Relaxed structures from a DFT study of Mn at the coincidence interface of Cu(111) with Ti(0001)

They can include metastable forms and reference structures, such as a clean host or a free molecule. Learned potentials proposed many of the starting structures, and made any amorphous part.

A periodic cell (Cu83MnTi36, net moment 3.9 μB), relaxed in r2SCAN with the first 21 atoms held:
120
Lattice="7.5846 4.379 0 -7.5846 4.379 0 0 0 23.9018" pbc="T T T"
Ti -0.795 1.485 19.975
Ti -3.324 2.944 19.976
Ti 1.733 2.944 19.976
Ti -5.852 4.404 19.991
Ti -0.795 4.404 19.991
Ti 4.261 4.404 19.991
Ti -3.324 5.864 19.975
Ti 1.733 5.864 19.975
Ti -0.795 7.323 19.976
Cu -2.06 2.221 22.222
Cu 0.474 2.211 22.222
Cu 2.997 2.221 22.222
Cu -3.33 4.401 22.222
Cu 1.727 4.401 22.222
Cu 6.783 4.401 22.222
Cu -2.054 6.59 22.222
Cu 0.469 6.6 22.222
Cu 3.002 6.59 22.222
Cu -5.852 4.404 22.43
Cu -0.795 4.404 22.43
Cu 4.261 4.404 22.43
Cu -0.792 1.487 0.441
Cu -3.322 5.866 0.441
Cu 1.735 5.865 0.441
Cu 1.736 1.505 0.482
Cu -4.569 3.666 0.483
Cu -2.074 3.667 0.484
Cu 0.488 3.666 0.482
Cu 2.982 3.667 0.483
Cu 5.544 3.666 0.483
Cu -0.793 5.885 0.483
Cu 4.264 5.885 0.483
Cu 0.454 8.045 0.484
Cu 0.471 0.758 2.529
Cu -3.32 2.947 2.55
Cu -0.792 2.945 2.529
Cu 1.736 2.947 2.545
Cu 4.265 2.945 2.529
Cu -4.583 5.136 2.529
Cu -2.062 5.14 2.527
Cu 0.473 5.137 2.529
Cu 2.999 5.137 2.529
Cu 5.534 5.139 2.528
Cu 1.737 7.319 2.527
Cu -0.792 7.325 2.55
Cu -2.049 2.219 4.601
Cu 0.473 2.217 4.592
Cu 3.005 2.217 4.592
Cu -5.845 4.398 4.585
Cu -3.32 4.412 4.6
Cu -0.797 4.412 4.586
Cu 1.739 4.411 4.592
Cu 4.276 4.412 4.585
Cu 6.799 4.412 4.601
Cu -2.058 6.599 4.6
Cu 0.476 6.593 4.601
Cu 3.002 6.593 4.6
Cu 1.739 1.474 6.638
Cu 0.466 3.689 6.638
Cu 3.021 3.686 6.638
Cu -0.78 1.494 6.672
Cu -4.578 3.675 6.657
Cu -2.055 3.682 6.658
Cu 5.542 3.687 6.659
Cu -3.321 5.874 6.672
Cu -0.797 5.871 6.659
Cu 1.741 5.862 6.672
Cu 4.273 5.872 6.658
Cu 0.48 8.048 6.659
Cu 0.463 0.719 8.734
Cu -3.313 2.95 8.726
Cu -0.791 2.958 8.732
Mn 1.743 2.95 8.74
Cu 4.315 2.957 8.735
Cu -4.583 5.13 8.731
Cu -2.055 5.119 8.73
Cu 3.017 5.141 8.732
Cu 0.449 5.175 8.735
Cu 5.518 5.155 8.732
Cu -0.785 7.329 8.726
Cu 1.763 7.335 8.732
Cu 0.516 2.113 10.839
Cu -2.004 2.312 10.815
Cu 3.086 2.307 10.845
Cu -3.412 4.409 10.808
Cu 1.632 4.442 10.839
Cu 6.68 4.406 10.811
Cu -1.978 6.502 10.811
Cu 3.067 6.519 10.809
Cu 0.532 6.71 10.816
Cu -5.834 4.417 10.886
Cu -0.781 4.4 10.886
Cu 4.262 4.412 10.886
Ti -2.5 1.444 13.099
Ti -5.033 2.978 13.097
Ti 0.028 2.994 13.11
Ti 5.085 2.983 13.096
Ti -7.49 4.396 13.099
Ti -2.436 4.402 13.099
Ti 2.632 4.389 13.113
Ti -5.045 5.818 13.112
Ti 0.021 5.824 13.098
Ti -0.794 1.485 15.318
Ti -3.327 2.942 15.319
Ti 1.729 2.942 15.331
Ti -3.325 5.868 15.318
Ti 1.729 5.862 15.318
Ti -0.798 7.321 15.324
Ti -5.853 4.397 15.37
Ti -0.799 4.405 15.369
Ti 4.266 4.403 15.369
Ti -2.481 1.476 17.748
Ti -5.009 2.948 17.748
Ti 5.103 2.948 17.748
Ti -7.526 4.402 17.748
Ti -2.47 4.402 17.748
Ti 0.046 5.854 17.748
Ti 0.045 2.949 17.751
Ti 2.588 4.402 17.75
Ti -5.011 5.853 17.75

A periodic cell (Cu83MnTi36, net moment 4.1 μB), relaxed in r2SCAN with the first 21 atoms held:
120
Lattice="7.5846 4.379 0 -7.5846 4.379 0 0 0 23.9018" pbc="T T T"
Ti -0.795 1.485 19.975
Ti -3.324 2.944 19.976
Ti 1.733 2.944 19.976
Ti -5.852 4.404 19.991
Ti -0.795 4.404 19.991
Ti 4.261 4.404 19.991
Ti -3.324 5.864 19.975
Ti 1.733 5.864 19.975
Ti -0.795 7.323 19.976
Cu -2.06 2.221 22.222
Cu 0.474 2.211 22.222
Cu 2.997 2.221 22.222
Cu -3.33 4.401 22.222
Cu 1.727 4.401 22.222
Cu 6.783 4.401 22.222
Cu -2.054 6.59 22.222
Cu 0.469 6.6 22.222
Cu 3.002 6.59 22.222
Cu -5.852 4.404 22.43
Cu -0.795 4.404 22.43
Cu 4.261 4.404 22.43
Cu -0.791 1.489 0.441
Cu -3.32 5.867 0.442
Cu 1.738 5.868 0.442
Cu 1.737 1.508 0.481
Cu -4.566 3.668 0.483
Cu -2.072 3.669 0.483
Cu 0.49 3.668 0.482
Cu 2.984 3.669 0.484
Cu 5.547 3.668 0.483
Cu -0.791 5.886 0.481
Cu 4.267 5.887 0.481
Cu 0.456 8.047 0.484
Cu 0.474 0.761 2.529
Cu -0.788 2.947 2.526
Cu 4.268 2.947 2.53
Cu -3.316 2.951 2.548
Cu 1.74 2.951 2.548
Cu -4.582 5.143 2.528
Cu -2.055 5.141 2.529
Cu 0.479 5.141 2.529
Cu 3.006 5.143 2.527
Cu 5.535 5.14 2.529
Cu -0.789 7.325 2.547
Cu 1.74 7.327 2.531
Cu -2.046 2.223 4.593
Cu 0.478 2.223 4.591
Cu 3.007 2.224 4.601
Cu -5.843 4.413 4.596
Cu -3.319 4.42 4.591
Cu -0.783 4.413 4.587
Cu 1.752 4.421 4.59
Cu 4.276 4.414 4.595
Cu 6.801 4.407 4.59
Cu -2.051 6.599 4.6
Cu 0.482 6.598 4.6
Cu 3.009 6.605 4.599
Cu -0.78 1.482 6.648
Cu -2.053 3.691 6.641
Cu 0.501 3.697 6.639
Cu 1.739 1.5 6.662
Cu -4.575 3.694 6.659
Cu 3.022 3.689 6.657
Cu 5.543 3.682 6.658
Cu -3.315 5.879 6.668
Cu -0.784 5.869 6.661
Cu 1.756 5.88 6.666
Cu 4.279 5.88 6.66
Cu 0.485 8.055 6.659
Cu 0.499 0.726 8.734
Cu -3.326 2.959 8.728
Cu 1.784 2.956 8.727
Cu 4.301 2.966 8.735
Cu 3.01 5.126 8.731
Cu 5.511 5.145 8.729
Cu -4.585 5.162 8.732
Cu -2.058 5.15 8.732
Cu 0.481 5.191 8.729
Cu -0.776 7.342 8.726
Cu 1.772 7.343 8.734
Mn -0.749 2.961 8.751
Cu 0.573 2.121 10.843
Cu 3.081 2.322 10.824
Cu -3.405 4.423 10.802
Cu 1.631 4.413 10.797
Cu 6.699 4.437 10.799
Cu -1.977 6.533 10.81
Cu 3.062 6.511 10.81
Cu 0.535 6.71 10.824
Cu -2.02 2.325 10.851
Cu -5.82 4.406 10.89
Cu -0.788 4.437 10.915
Cu 4.276 4.42 10.893
Ti -5.026 2.984 13.098
Ti 0.018 2.989 13.106
Ti 5.079 2.981 13.099
Ti -7.488 4.405 13.094
Ti -2.439 4.4 13.101
Ti 2.617 4.397 13.092
Ti -5.038 5.828 13.108
Ti 0.024 5.834 13.116
Ti 5.079 5.818 13.128
Ti -0.789 1.486 15.325
Ti -3.328 2.951 15.329
Ti 1.727 2.951 15.325
Ti -3.323 5.864 15.322
Ti 1.739 5.864 15.319
Ti -0.802 7.335 15.323
Ti -5.857 4.399 15.366
Ti -0.803 4.404 15.37
Ti 4.25 4.395 15.37
Ti -2.483 1.474 17.749
Ti -5.01 2.951 17.75
Ti 5.102 2.95 17.749
Ti -7.525 4.403 17.75
Ti 2.587 4.402 17.748
Ti -5.012 5.854 17.746
Ti 0.046 5.855 17.747
Ti 0.045 2.951 17.751
Ti -2.469 4.403 17.751

A periodic cell (Cu83MnTi36, net moment 3.2 μB), relaxed in r2SCAN with the first 21 atoms held:
120
Lattice="7.5846 4.379 0 -7.5846 4.379 0 0 0 23.9018" pbc="T T T"
Ti -0.795 1.485 19.975
Ti -3.324 2.944 19.976
Ti 1.733 2.944 19.976
Ti -5.852 4.404 19.991
Ti -0.795 4.404 19.991
Ti 4.261 4.404 19.991
Ti -3.324 5.864 19.975
Ti 1.733 5.864 19.975
Ti -0.795 7.323 19.976
Cu -2.06 2.221 22.222
Cu 0.474 2.211 22.222
Cu 2.997 2.221 22.222
Cu -3.33 4.401 22.222
Cu 1.727 4.401 22.222
Cu 6.783 4.401 22.222
Cu -2.054 6.59 22.222
Cu 0.469 6.6 22.222
Cu 3.002 6.59 22.222
Cu -5.852 4.404 22.43
Cu -0.795 4.404 22.43
Cu 4.261 4.404 22.43
Cu -0.794 1.487 0.441
Cu -3.322 5.867 0.441
Cu 1.735 5.866 0.441
Cu 1.735 1.506 0.482
Cu -4.569 3.667 0.482
Cu -2.074 3.667 0.484
Cu 0.487 3.667 0.483
Cu 2.981 3.667 0.483
Cu 5.544 3.666 0.483
Cu -0.793 5.885 0.482
Cu 4.264 5.886 0.482
Cu 0.454 8.046 0.483
Cu 0.469 0.76 2.528
Cu -3.322 2.949 2.547
Cu -0.793 2.945 2.529
Cu 1.735 2.947 2.547
Cu 4.264 2.946 2.529
Cu -4.583 5.139 2.528
Cu -2.059 5.14 2.529
Cu 0.474 5.138 2.529
Cu 2.998 5.138 2.529
Cu 5.529 5.138 2.529
Cu -0.791 7.327 2.547
Cu 1.736 7.324 2.528
Cu -2.057 2.22 4.594
Cu 0.47 2.22 4.595
Cu 3.004 2.22 4.596
Cu -5.847 4.409 4.587
Cu -3.318 4.414 4.595
Cu -0.79 4.409 4.592
Cu 1.739 4.409 4.594
Cu 4.266 4.41 4.596
Cu 6.793 4.413 4.595
Cu -2.054 6.601 4.593
Cu 0.476 6.597 4.596
Cu 3 6.598 4.594
Cu 1.737 1.492 6.647
Cu -4.578 3.685 6.647
Cu 0.477 8.059 6.647
Cu -0.797 1.497 6.655
Cu -2.053 3.681 6.655
Cu 0.478 3.683 6.655
Cu 3.007 3.676 6.661
Cu 5.537 3.688 6.661
Cu -3.309 5.879 6.655
Cu -0.79 5.873 6.656
Cu 1.741 5.863 6.655
Cu 4.262 5.872 6.661
Cu 0.46 0.753 8.697
Cu 1.743 2.945 8.723
Cu -3.322 2.957 8.724
Cu -0.773 2.964 8.719
Cu 4.295 2.962 8.731
Cu -2.05 5.127 8.718
Cu 3 5.117 8.729
Cu -4.581 5.164 8.697
Cu 0.461 5.151 8.719
Cu 5.512 5.162 8.73
Cu -0.779 7.338 8.724
Cu 1.76 7.324 8.698
Cu 0.51 2.161 10.789
Cu -2.003 2.321 10.801
Cu 3.062 2.327 10.823
Mn -5.843 4.414 10.848
Cu -3.385 4.427 10.791
Cu 1.637 4.411 10.795
Cu 6.683 4.417 10.817
Cu -1.987 6.517 10.795
Cu 3.069 6.505 10.816
Cu 0.521 6.663 10.797
Cu -0.786 4.413 10.88
Cu 4.271 4.413 10.876
Ti -5.036 2.996 13.126
Ti 0.028 2.985 13.091
Ti 5.083 2.984 13.088
Ti -7.472 4.395 13.129
Ti -2.431 4.394 13.095
Ti 2.625 4.396 13.09
Ti -5.041 5.808 13.13
Ti 0.019 5.822 13.094
Ti 5.079 5.822 13.089
Ti -0.799 1.49 15.316
Ti -3.322 2.941 15.323
Ti 1.728 2.946 15.323
Ti -3.318 5.864 15.317
Ti 1.729 5.859 15.315
Ti -0.801 7.317 15.323
Ti -5.852 4.401 15.413
Ti -0.796 4.401 15.363
Ti 4.261 4.402 15.359
Ti -2.481 1.476 17.747
Ti 0.047 2.946 17.747
Ti 5.102 2.947 17.748
Ti -2.472 4.402 17.746
Ti 2.586 4.402 17.747
Ti 0.048 5.856 17.746
Ti -5.008 2.943 17.754
Ti -7.532 4.402 17.752
Ti -5.007 5.859 17.753

A periodic cell (Cu84MnTi36, net moment 0.1 μB), relaxed in r2SCAN with the first 21 atoms held:
121
Lattice="7.5846 4.379 0 -7.5846 4.379 0 0 0 23.9018" pbc="T T T"
Ti -0.795 1.485 19.975
Ti -3.324 2.944 19.976
Ti 1.733 2.944 19.976
Ti -5.852 4.404 19.991
Ti -0.795 4.404 19.991
Ti 4.261 4.404 19.991
Ti -3.324 5.864 19.975
Ti 1.733 5.864 19.975
Ti -0.795 7.323 19.976
Cu -2.06 2.221 22.222
Cu 0.474 2.211 22.222
Cu 2.997 2.221 22.222
Cu -3.33 4.401 22.222
Cu 1.727 4.401 22.222
Cu 6.783 4.401 22.222
Cu -2.054 6.59 22.222
Cu 0.469 6.6 22.222
Cu 3.002 6.59 22.222
Cu -5.852 4.404 22.43
Cu -0.795 4.404 22.43
Cu 4.261 4.404 22.43
Cu -0.825 1.5 0.439
Cu -3.353 5.878 0.438
Cu 1.702 5.879 0.439
Cu 1.705 1.517 0.478
Cu -4.597 3.677 0.485
Cu -2.104 3.68 0.478
Cu 0.459 3.677 0.484
Cu 2.952 3.681 0.477
Cu 5.516 3.677 0.483
Cu -0.826 5.897 0.477
Cu 4.233 5.897 0.479
Cu 0.424 8.059 0.478
Cu 0.414 0.782 2.523
Cu -3.375 2.97 2.546
Cu -0.849 2.968 2.525
Cu 1.682 2.97 2.539
Cu 4.208 2.968 2.522
Cu -4.639 5.159 2.525
Cu -2.118 5.161 2.523
Cu 0.414 5.161 2.522
Cu 2.941 5.163 2.52
Cu 5.475 5.161 2.523
Cu -0.848 7.349 2.542
Cu 1.679 7.346 2.525
Cu -2.132 2.25 4.591
Cu 0.393 2.252 4.583
Cu 2.922 2.25 4.585
Cu -5.925 4.439 4.586
Cu -3.402 4.442 4.595
Cu -0.877 4.443 4.583
Cu 1.653 4.447 4.579
Cu 4.186 4.445 4.578
Cu 6.716 4.445 4.587
Cu -2.139 6.632 4.587
Cu 0.391 6.629 4.588
Cu 2.919 6.631 4.591
Cu 1.634 1.528 6.638
Cu 0.365 3.731 6.633
Cu 2.897 3.729 6.62
Cu 5.429 3.732 6.638
Cu -0.904 5.913 6.646
Cu 1.63 5.918 6.649
Cu 4.162 5.918 6.648
Cu 0.374 8.095 6.643
Cu -0.887 1.537 6.652
Cu -4.687 3.723 6.666
Cu -2.163 3.717 6.65
Cu -3.426 5.914 6.652
Cu 0.348 0.777 8.697
Cu -3.453 3.002 8.738
Cu -0.907 3.022 8.711
Cu 1.615 3.005 8.658
Cu 4.136 3.027 8.678
Cu -4.723 5.209 8.728
Cu -2.193 5.163 8.707
Cu 0.33 5.21 8.702
Cu 2.872 5.187 8.688
Cu 5.403 5.221 8.706
Cu -0.919 7.392 8.7
Cu 1.615 7.381 8.741
Cu 0.383 2.206 10.679
Cu 1.544 4.446 10.721
Cu -2.222 6.62 10.671
Cu -2.155 2.409 10.827
Cu 2.883 2.383 10.801
Cu -3.566 4.481 10.821
Cu 4.141 4.53 10.794
Cu 6.558 4.51 10.819
Cu 2.86 6.573 10.813
Cu 0.324 6.737 10.822
Cu -5.996 4.461 10.873
Cu -0.89 4.503 10.883
Mn -1.218 6.28 12.9
Ti 4.753 3.138 13.016
Ti -2.386 4.272 13.048
Ti 2.68 4.295 13.036
Ti -2.486 1.46 13.149
Ti 0.059 2.686 13.058
Ti 0.617 5.464 13.079
Ti -5.097 5.692 13.088
Ti 0.055 8.483 13.055
Ti -4.874 3.001 13.164
Ti -0.734 1.389 15.331
Ti 1.796 2.989 15.314
Ti -0.735 4.344 15.318
Ti -3.281 5.823 15.272
Ti -0.782 7.202 15.311
Ti -3.241 2.982 15.421
Ti -5.871 4.382 15.379
Ti 4.307 4.434 15.47
Ti 1.897 5.892 15.472
Ti 0.058 2.927 17.732
Ti -7.529 4.35 17.738
Ti -2.42 4.435 17.741
Ti -4.995 5.844 17.733
Ti 0.079 5.819 17.721
Ti -2.473 7.316 17.728
Ti -2.47 1.475 17.772
Ti -4.979 2.962 17.781
Ti 2.614 4.388 17.77

A periodic cell (Cu84MnTi36, net moment 0.1 μB), relaxed in r2SCAN with the first 21 atoms held:
121
Lattice="7.5846 4.379 0 -7.5846 4.379 0 0 0 23.9018" pbc="T T T"
Ti -0.795 1.485 19.975
Ti -3.324 2.944 19.976
Ti 1.733 2.944 19.976
Ti -5.852 4.404 19.991
Ti -0.795 4.404 19.991
Ti 4.261 4.404 19.991
Ti -3.324 5.864 19.975
Ti 1.733 5.864 19.975
Ti -0.795 7.323 19.976
Cu -2.06 2.221 22.222
Cu 0.474 2.211 22.222
Cu 2.997 2.221 22.222
Cu -3.33 4.401 22.222
Cu 1.727 4.401 22.222
Cu 6.783 4.401 22.222
Cu -2.054 6.59 22.222
Cu 0.469 6.6 22.222
Cu 3.002 6.59 22.222
Cu -5.852 4.404 22.43
Cu -0.795 4.404 22.43
Cu 4.261 4.404 22.43
Cu -0.765 1.466 0.439
Cu -3.292 5.844 0.44
Cu 1.764 5.844 0.438
Cu 1.764 1.487 0.483
Cu -4.543 3.646 0.475
Cu -2.047 3.645 0.484
Cu 0.513 3.646 0.475
Cu 3.009 3.645 0.482
Cu 5.569 3.647 0.476
Cu -0.764 5.866 0.482
Cu 4.292 5.867 0.482
Cu 0.481 8.024 0.482
Cu 0.521 0.721 2.524
Cu -3.271 2.912 2.545
Cu -0.741 2.906 2.523
Cu 1.786 2.91 2.544
Cu 4.315 2.907 2.523
Cu -4.531 5.1 2.523
Cu -2.007 5.101 2.527
Cu 0.525 5.099 2.522
Cu 3.049 5.1 2.524
Cu 5.58 5.102 2.523
Cu -0.743 7.29 2.541
Cu 1.787 7.284 2.52
Cu -1.979 2.166 4.59
Cu 0.546 2.163 4.588
Cu 3.081 2.162 4.587
Cu -5.771 4.351 4.579
Cu -3.241 4.359 4.594
Cu -0.714 4.35 4.584
Cu 1.813 4.355 4.59
Cu 4.34 4.356 4.583
Cu 6.866 4.358 4.586
Cu -1.982 6.545 4.589
Cu 0.548 6.54 4.583
Cu 3.073 6.544 4.588
Cu 1.841 1.414 6.633
Cu -4.477 3.614 6.646
Cu 3.107 3.603 6.643
Cu 5.628 3.615 6.645
Cu -0.699 5.791 6.636
Cu 1.833 5.799 6.648
Cu 4.362 5.802 6.64
Cu 0.571 7.985 6.63
Cu -0.692 1.425 6.652
Cu -1.95 3.608 6.656
Cu 0.576 3.605 6.65
Cu -3.214 5.804 6.663
Cu 0.602 0.669 8.681
Cu 1.872 2.842 8.692
Cu -3.19 2.859 8.713
Cu -0.649 2.867 8.739
Cu 4.415 2.882 8.738
Cu -1.941 5.036 8.73
Cu 3.12 5.038 8.686
Cu -4.456 5.071 8.715
Cu 0.566 5.069 8.695
Cu 5.635 5.071 8.701
Cu -0.67 7.223 8.678
Cu 1.867 7.259 8.693
Cu 1.784 4.291 10.68
Cu 6.898 4.266 10.663
Cu 3.135 6.437 10.739
Cu 0.697 2.041 10.821
Cu -1.857 2.152 10.826
Cu 3.228 2.204 10.826
Cu -5.67 4.34 10.796
Cu -3.255 4.262 10.81
Cu -1.844 6.415 10.818
Cu 0.679 6.558 10.803
Cu -0.657 4.296 10.874
Cu 4.4 4.364 10.884
Mn 6.113 4.975 12.896
Ti 4.964 2.952 13.047
Ti -7.191 4.176 13.008
Ti -0.197 2.794 13.055
Ti -5.13 2.995 13.051
Ti 2.365 4.288 13.06
Ti -0.049 5.693 13.089
Ti 4.488 6.152 13.086
Ti 2.554 1.477 13.151
Ti -2.494 4.543 13.165
Ti -0.899 1.435 15.307
Ti 1.62 2.957 15.336
Ti 4.184 4.42 15.316
Ti 1.746 5.941 15.312
Ti -0.849 7.335 15.274
Ti -0.805 4.375 15.378
Ti -3.335 5.954 15.417
Ti -3.378 3.099 15.476
Ti -5.85 4.461 15.468
Ti 0.042 0.025 17.727
Ti -2.531 1.486 17.72
Ti 0.002 2.92 17.737
Ti 5.105 3.008 17.741
Ti 2.563 4.402 17.733
Ti 0.029 5.861 17.734
Ti 2.566 1.486 17.771
Ti -5.037 2.969 17.771
Ti -2.475 4.438 17.782

A periodic cell (Cu83MnTi36, net moment 3.2 μB), relaxed in r2SCAN with the first 21 atoms held:
120
Lattice="7.5846 4.379 0 -7.5846 4.379 0 0 0 23.9018" pbc="T T T"
Ti -0.795 1.485 19.975
Ti -3.324 2.944 19.976
Ti 1.733 2.944 19.976
Ti -5.852 4.404 19.991
Ti -0.795 4.404 19.991
Ti 4.261 4.404 19.991
Ti -3.324 5.864 19.975
Ti 1.733 5.864 19.975
Ti -0.795 7.323 19.976
Cu -2.06 2.221 22.222
Cu 0.474 2.211 22.222
Cu 2.997 2.221 22.222
Cu -3.33 4.401 22.222
Cu 1.727 4.401 22.222
Cu 6.783 4.401 22.222
Cu -2.054 6.59 22.222
Cu 0.469 6.6 22.222
Cu 3.002 6.59 22.222
Cu -5.852 4.404 22.43
Cu -0.795 4.404 22.43
Cu 4.261 4.404 22.43
Cu -0.793 1.486 0.441
Cu -3.321 5.864 0.443
Cu 1.735 5.865 0.442
Cu 1.736 1.505 0.482
Cu -4.568 3.665 0.482
Cu -2.074 3.666 0.483
Cu 0.488 3.664 0.483
Cu 2.982 3.666 0.483
Cu 5.544 3.665 0.482
Cu -0.792 5.884 0.483
Cu 4.264 5.883 0.483
Cu 0.454 8.044 0.483
Cu 0.471 0.756 2.529
Cu -3.319 2.945 2.549
Cu -0.791 2.942 2.528
Cu 1.737 2.945 2.548
Cu 4.265 2.943 2.53
Cu -4.583 5.136 2.528
Cu -2.057 5.136 2.53
Cu 0.474 5.135 2.529
Cu 2.998 5.136 2.529
Cu 5.532 5.136 2.528
Cu -0.792 7.324 2.548
Cu 1.737 7.321 2.529
Cu -2.051 2.215 4.598
Cu 0.473 2.215 4.593
Cu 3.006 2.214 4.598
Cu -5.845 4.405 4.592
Cu -3.318 4.41 4.594
Cu -0.788 4.404 4.591
Cu 1.74 4.407 4.596
Cu 4.27 4.407 4.59
Cu 6.797 4.408 4.595
Cu -2.055 6.595 4.598
Cu 0.477 6.591 4.594
Cu 3.002 6.594 4.597
Cu -2.052 3.677 6.649
Cu 3.014 3.676 6.649
Cu 0.48 8.047 6.649
Cu -0.785 1.487 6.661
Cu 1.738 1.486 6.654
Cu -4.577 3.681 6.655
Cu 0.481 3.677 6.653
Cu 5.54 3.683 6.654
Cu -3.315 5.868 6.669
Cu -0.79 5.862 6.655
Cu 1.742 5.863 6.663
Cu 4.268 5.867 6.657
Cu 0.472 0.728 8.717
Cu -3.317 2.951 8.715
Cu -0.772 2.957 8.711
Cu 1.754 2.951 8.71
Cu 4.304 2.959 8.721
Cu -2.055 5.114 8.727
Cu 0.461 5.143 8.723
Cu 3.008 5.117 8.719
Cu -4.599 5.155 8.726
Cu 5.524 5.157 8.727
Cu -0.783 7.316 8.71
Cu 1.765 7.327 8.716
Cu -2.025 2.319 10.799
Cu 3.1 2.313 10.796
Cu -3.417 4.409 10.792
Cu 1.661 4.437 10.789
Cu 6.681 4.37 10.788
Cu -1.98 6.494 10.805
Cu 3.068 6.51 10.8
Cu 0.534 6.682 10.79
Mn 0.533 2.14 10.853
Cu -5.828 4.375 10.868
Cu -0.779 4.406 10.894
Cu 4.274 4.413 10.876
Ti -2.486 1.437 13.088
Ti -5.022 2.976 13.094
Ti 5.087 2.978 13.094
Ti -7.489 4.423 13.085
Ti -2.447 4.408 13.085
Ti 2.62 4.377 13.087
Ti -5.056 5.836 13.085
Ti 0.022 5.843 13.083
Ti 0.024 2.988 13.209
Ti -3.306 2.942 15.312
Ti 1.723 5.847 15.305
Ti -3.334 5.858 15.312
Ti -0.788 7.327 15.317
Ti -0.811 1.46 15.354
Ti 1.76 2.944 15.359
Ti -5.859 4.414 15.357
Ti -0.814 4.435 15.373
Ti 4.254 4.414 15.357
Ti -5.01 2.95 17.742
Ti 5.1 2.952 17.739
Ti -2.47 4.403 17.749
Ti 0.047 5.855 17.748
Ti -2.487 1.474 17.752
Ti 0.042 2.956 17.752
Ti -7.521 4.401 17.75
Ti 2.59 4.406 17.752
Ti -5.011 5.849 17.75

A slab (Cu83MnTi36, net moment 14.2 μB), relaxed in r2SCAN with the first 21 atoms held:
120
Lattice="7.5846 4.379 0 -7.5846 4.379 0 0 0 34.55" pbc="T T F"
Ti -0.796 1.485 13.37
Ti -3.325 2.944 13.371
Ti 1.732 2.944 13.371
Ti -5.853 4.404 13.387
Ti -0.796 4.404 13.387
Ti 4.26 4.404 13.387
Ti -3.324 5.863 13.37
Ti 1.732 5.863 13.37
Ti -0.796 7.323 13.371
Cu -2.06 2.221 15.617
Cu 0.474 2.211 15.617
Cu 2.997 2.221 15.617
Cu -3.33 4.401 15.617
Cu 1.726 4.401 15.617
Cu 6.783 4.401 15.617
Cu -2.054 6.59 15.617
Cu 0.468 6.6 15.617
Cu 3.002 6.59 15.617
Cu -5.853 4.404 15.825
Cu -0.796 4.404 15.825
Cu 4.26 4.404 15.825
Ti 0.043 0.025 6.498
Ti -2.48 1.487 6.497
Ti 2.577 1.487 6.497
Ti -5.008 2.942 6.493
Ti 0.048 2.941 6.493
Ti -2.485 4.404 6.498
Ti 2.572 4.404 6.498
Ti 0.049 5.866 6.497
Ti -2.48 7.32 6.493
Ti -0.795 1.487 8.698
Ti -3.326 2.944 8.697
Ti 1.73 2.944 8.697
Ti -5.851 4.402 8.692
Ti -0.794 4.402 8.692
Ti 4.262 4.402 8.692
Ti -3.324 5.866 8.698
Ti 1.733 5.866 8.697
Ti -0.798 7.323 8.697
Ti -2.491 1.468 11.146
Ti -5.018 2.96 11.146
Ti 0.038 2.96 11.146
Ti 5.095 2.96 11.146
Ti -7.52 4.403 11.147
Ti -2.463 4.402 11.146
Ti 2.593 4.402 11.146
Ti -5.019 5.847 11.146
Ti 0.037 5.847 11.146
Cu -0.792 1.487 17.743
Cu -3.32 5.866 17.744
Cu 1.737 5.866 17.744
Cu 1.736 1.506 17.783
Cu -4.568 3.667 17.785
Cu -2.073 3.667 17.786
Cu 0.488 3.667 17.784
Cu 2.983 3.667 17.786
Cu 5.545 3.667 17.785
Cu -0.792 5.885 17.784
Cu 4.265 5.885 17.783
Cu 0.455 8.046 17.787
Cu 0.47 0.759 19.835
Cu -0.791 2.944 19.833
Cu 4.265 2.944 19.837
Cu -4.584 5.139 19.834
Cu -2.058 5.138 19.835
Cu 0.475 5.138 19.836
Cu 3.001 5.139 19.834
Cu 5.531 5.138 19.835
Cu 1.737 7.323 19.837
Cu -3.32 2.948 19.853
Cu 1.736 2.947 19.853
Cu -0.792 7.323 19.852
Cu -2.054 2.217 21.905
Cu 0.471 2.217 21.905
Cu 3 2.218 21.91
Cu -5.85 4.408 21.905
Cu -3.325 4.412 21.901
Cu -0.791 4.406 21.9
Cu 1.743 4.412 21.901
Cu 4.268 4.408 21.905
Cu 6.793 4.402 21.901
Cu -2.057 6.593 21.909
Cu 0.474 6.593 21.91
Cu 3.002 6.597 21.909
Cu -0.79 1.476 23.964
Cu 1.733 1.491 23.979
Cu -4.588 3.682 23.972
Cu -2.064 3.683 23.962
Cu 0.485 3.684 23.962
Cu 3.008 3.682 23.972
Cu 5.531 3.671 23.972
Cu -3.324 5.869 23.974
Cu -0.79 5.86 23.979
Cu 1.745 5.87 23.974
Cu 4.272 5.87 23.979
Cu 0.473 8.051 23.972
Cu 0.492 0.74 26.043
Cu -3.341 2.946 26.044
Cu 1.767 2.948 26.044
Cu 4.27 2.949 26.035
Cu -4.577 5.138 26.039
Cu 3.003 5.138 26.039
Cu 5.518 5.119 26.044
Cu -2.061 5.162 26.044
Cu 0.488 5.163 26.044
Cu -0.787 7.332 26.039
Cu 1.741 7.33 26.035
Mn -0.787 2.95 26.088
Cu -2.067 2.211 28.148
Cu 0.493 2.211 28.148
Cu 3.016 2.213 28.088
Cu -5.832 4.405 28.087
Cu -3.307 4.405 28.084
Cu -0.787 4.428 28.148
Cu 1.734 4.405 28.085
Cu 4.258 4.404 28.088
Cu 6.798 4.419 28.084
Cu -2.05 6.611 28.088
Cu 0.476 6.612 28.088
Cu 2.995 6.592 28.088
